Relaxed surfaces of Ag2CdSiTe4 (I-4)

Miller indices refer to the conventional cell with roughly a = 6.4 Å, c = 12.0 Å. A slab's termination, or an adsorbate's site, needn't be the most stable one. Unless it was free, the lattice is the bulk crystal's, which may come from another functional.

A (101) slab (6 Ag, 3 Cd, 3 Si and 12 Te atoms), relaxed in r2SCAN+rVV10 with the first 11 atoms held:
24
Lattice="6.3645 0 0 -3.1823 6.904 0 0 0 30.5134" pbc="T T F"
Cd 0 1.252 11.436
Te 1.448 6.02 12.017
Ag 3.182 3.97 12.848
Te 1.5 1.897 13.725
Ag 0 6.689 14.26
Te -1.448 4.469 15.003
Si 0 2.504 15.672
Te 4.864 0.562 16.296
Cd 3.182 5.222 17.084
Te 1.448 3.086 17.665
Ag 3.182 1.037 18.496
Te 0.928 4.796 7.748
Ag 3.071 6.204 8.352
Ag 2.837 3.345 8.974
Te 1.882 0.686 9.365
Si 0.01 5.49 10.005
Te -1.488 3.55 10.683
Te -1.656 5.834 19.334
Ag 0.217 3.906 20.079
Te 5.058 1.617 20.463
Si 3.244 6.523 21.319
Cd 2.828 2.21 21.986
Te 1.702 4.735 22.188
Te 1.424 0.238 23.267

A (110) slab (12 Ag, 6 Cd, 6 Si and 24 Te atoms), relaxed in r2SCAN+rVV10 with the first 24 atoms held:
48
Lattice="9.0008 0 0 0 12.2537 0 0 0 27.9012" pbc="T T F"
Te 0.037 4.691 11.535
Te 4.537 10.818 11.535
Ag 2.25 3.063 11.7
Cd 6.751 3.063 11.7
Cd 2.25 9.19 11.7
Ag 6.751 9.19 11.7
Te 4.464 4.691 11.866
Te 8.964 10.818 11.866
Te 2.085 1.436 13.914
Te 6.585 7.563 13.914
Si 0 0 13.951
Ag 4.5 0 13.951
Te 6.916 1.436 13.987
Ag 0 6.127 13.951
Si 4.5 6.127 13.951
Te 2.415 7.563 13.987
Te 4.537 4.691 16.035
Te 0.037 10.818 16.035
Cd 2.25 3.063 16.201
Ag 6.751 3.063 16.201
Ag 2.25 9.19 16.201
Cd 6.751 9.19 16.201
Te 8.964 4.691 16.366
Te 4.464 10.818 16.366
Te 4.887 10.981 7.282
Te 8.773 4.974 7.364
Ag 3.115 9.26 8.126
Cd 1.498 3.25 8.378
Te 6.397 1.818 9.183
Te 7.216 8.092 9.15
Si 4.679 12.206 9.38
Si 8.918 6.287 9.493
Te 2.282 7.272 9.608
Te 2.359 1.101 9.676
Ag 8.58 0.488 9.974
Ag 5.203 6.794 10.31
Ag 8.298 0.667 17.591
Ag 4.921 6.615 17.927
Te 2.142 7.228 18.225
Te 2.218 1.146 18.293
Si 4.583 0.16 18.409
Si 8.822 6.079 18.521
Te 7.104 7.945 18.718
Te 6.285 1.965 18.751
Cd 3.002 9.377 19.523
Ag 1.385 3.133 19.775
Te 4.728 11.101 20.537
Te 8.614 4.855 20.619

A (101) slab (12 Ag, 6 Cd, 6 Si and 24 Te atoms), relaxed in r2SCAN+rVV10 with the first 26 atoms held:
48
Lattice="7.6021 0 0 -2.2737 11.5601 0 0 0 31.3443" pbc="T T F"
Cd 3.801 5.256 11.436
Cd -1.137 11.036 11.436
Te -0.077 1.945 12.017
Te 2.587 7.725 12.017
Ag 4.938 1.228 12.848
Ag 0 7.008 12.848
Te 3.759 3.624 13.725
Te -1.179 9.404 13.725
Ag 1.137 2.98 14.26
Ag 3.801 8.76 14.26
Te -0.273 5.225 15.003
Te 2.392 11.005 15.003
Si 4.938 4.732 15.672
Si 0 10.512 15.672
Te 1.138 1.127 16.296
Te 3.802 6.907 16.296
Cd 6.075 0.704 17.084
Cd 1.137 6.484 17.084
Te 4.861 3.173 17.665
Te -0.077 8.953 17.665
Ag 2.274 2.456 18.496
Ag 4.938 8.236 18.496
Te 1.095 4.852 19.373
Te 3.759 10.632 19.373
Ag 6.075 4.208 19.908
Ag 1.137 9.988 19.908
Te 1.782 8.409 7.831
Te 6.511 2.965 7.887
Ag 6.775 0.428 8.492
Ag -0.435 7.644 9.059
Ag 4.287 2.036 9.197
Te 2.432 4.084 9.283
Te 5.137 9.597 9.408
Si 2.671 9.207 9.944
Si 0.097 3.549 10.021
Te 6.482 5.672 10.747
Te 1.556 11.406 10.707
Te 2.018 0.688 20.603
Te 4.504 6.407 20.569
Si 7.186 0.366 21.282
Si 2.132 5.926 21.386
Cd 3.436 2.525 22.098
Te 6.204 2.518 22.117
Te 0.874 8.017 22.118
Cd 5.685 8.298 22.077
Ag 2.674 9.983 22.246
Te 2.171 4.556 23.432
Te 4.996 10.577 23.444

A (102) slab (10 Ag, 5 Cd, 5 Si and 20 Te atoms), relaxed in r2SCAN+rVV10 with the first 8 atoms held:
40
Lattice="6.3645 0 0 0 17.6687 0 0 0 23.528" pbc="T T F"
Te 4.631 15.291 11.614
Te 4.864 2.21 11.716
Si 0 4.249 11.746
Te 4.916 6.326 11.74
Ag 0 8.666 11.746
Ag 0 13.083 11.746
Cd 0 17.501 11.746
Te 4.682 10.838 11.914
Te 4.572 2.162 6.618
Te 4.869 10.717 7.21
Te 4.784 6.712 7.286
Te 4.384 15.425 7.43
Cd 5.851 4.096 7.945
Ag 5.834 0.115 7.961
Ag 5.715 13.164 8.044
Si 5.944 8.686 8.085
Ag 3.788 1.939 9.195
Te 1.59 8.661 9.461
Cd 3.219 11.077 9.525
Te 1.624 13.339 9.511
Si 3.099 15.42 9.526
Te 1.765 17.562 9.548
Ag 3.159 6.258 9.592
Te 1.56 4.023 9.762
Te 1.902 13.001 13.846
Ag 3.172 2.312 13.908
Te 1.262 4.26 13.927
Te 1.719 8.647 13.889
Si 3.118 10.735 13.928
Cd 3.405 6.253 14.197
Ag 3.603 15.336 14.207
Te 1.315 17.224 14.227
Si 5.47 16.986 15.307
Cd 6.001 12.792 15.375
Ag 5.371 3.737 15.535
Ag 5.857 8.172 15.481
Te 4.459 10.602 16.027
Te 4.322 1.291 16.198
Te 4.582 6.091 16.64
Te 4.873 15.01 16.677

A (211) slab (8 Ag, 4 Cd, 4 Si and 16 Te atoms), relaxed in r2SCAN+rVV10 with the first 13 atoms held:
32
Lattice="7.6021 0 0 -0.3905 11.7751 0 0 0 25.0804" pbc="T T F"
Te 0.788 11.61 10.439
Ag 2.274 6.703 10.666
Te 7.289 7.703 11.119
Cd 1.137 2.492 11.359
Te 6.074 3.368 11.542
Si 7.212 10.055 12.052
Te 4.82 10.836 12.335
Ag 6.075 5.843 12.745
Te 3.453 6.539 13.211
Ag 4.938 1.632 13.438
Te 2.351 2.631 13.891
Cd 3.411 9.195 14.131
Te 0.745 10.071 14.315
Te 5.753 5.001 7.585
Te 4.45 1.151 7.985
Ag 0.658 4.498 8.073
Te 2.956 8.437 8.545
Ag 6.578 0.091 9.053
Si 4.923 3.264 9.224
Cd 5.265 7.315 9.223
Te 2.612 4.164 9.763
Ag 3.608 10.767 9.791
Si 2.284 5.007 14.857
Te -0.165 5.697 15.205
Ag 6.58 8.345 15.52
Ag 1.748 0.637 15.736
Te 6.375 1.17 15.897
Cd 5.548 3.797 16.111
Te 4.324 9.144 16.844
Si 4.135 11.618 16.93
Te 3.359 5.103 17.083
Te 2.799 0.801 18.247
